Trigonal Nb3Co8Zn from first principles

This crystal was modelled from Nb3Mn8Zn (P3m1; itself a constructed crystal) by replacing Mn by Co.

The geometry is from PBEsol (our DFT code, 420 eV cutoff) under symmetry constraints. Values from the hybrid HSE06 (our DFT code) and the machine-learned potential PET-OMat-S follow a separate relaxation.

Computing times, on virtual CPUs of a shared AMD EPYC server
Method | k-points | One run
PBEsol (our DFT code) | 8×8×4 | 72 s on 2 CPUs
r2SCAN (GPAW) | 8×8×4 | not given
SCAN+rVV10 (VASP) | 8×8×4 | not given
HSE06 (our DFT code) | 8×8×4 | 2.6 min on 16 CPUs
HISS (our DFT code) | 8×8×4 | 2.5 min on 16 CPUs
PET-OMat-S | n/a | under 1 s on 1 CPU
One run is the wall time to compute the 12-atom cell from scratch, at fixed geometry with those k-points, plus any analysis of its bands, orbitals and charges, which differs between methods.

HSE06 tends to make a metal's bands too wide and its moments too large, so a GGA is often nearer to measurement. Bulk Nb3Co8Zn was computed with parallel spins. At its relaxed geometry under PBEsol, one antiparallel start ends within 15 meV per magnetic atom, so the true order is left open.

data_Nb3Co8Zn
_symmetry_space_group_name_H-M 'P3m1'
_symmetry_Int_Tables_number 156
_cell_length_a 4.671
_cell_length_b 4.671
_cell_length_c 7.616
_cell_angle_alpha 90
_cell_angle_beta 90
_cell_angle_gamma 120
loop_
_atom_site_label
_atom_site_fract_x
_atom_site_fract_y
_atom_site_fract_z
Co1 0.6667 0.3333 0.4373
Co2 0.6667 0.3333 0.9408
Co3 0.0062 0.5031 0.1921
Co4 0.3302 0.1651 0.6914
Zn1 0.3333 0.6667 0.8894
Nb1 0 0 0.9957
Nb2 0 0 0.3699
Nb3 0.3333 0.6667 0.5302

Method | Formation energy (eV/atom) | Spin moment per atom (μB) | Volume per atom (Å³) | Bulk modulus (GPa)
PBEsol | −0.179 | 0.22 | 11.99 | n/a
HSE06 | n/a | 1.34 | n/a | n/a
PET-OMat-S | −0.137 | n/a | 12.48 | 194

It has no band gap in PBEsol, and the states at the Fermi level are mainly Co d. It has none in HSE06 or HISS either.

At 0 K, PET-OMat-S finds no imaginary vibration in a supercell of 48 atoms.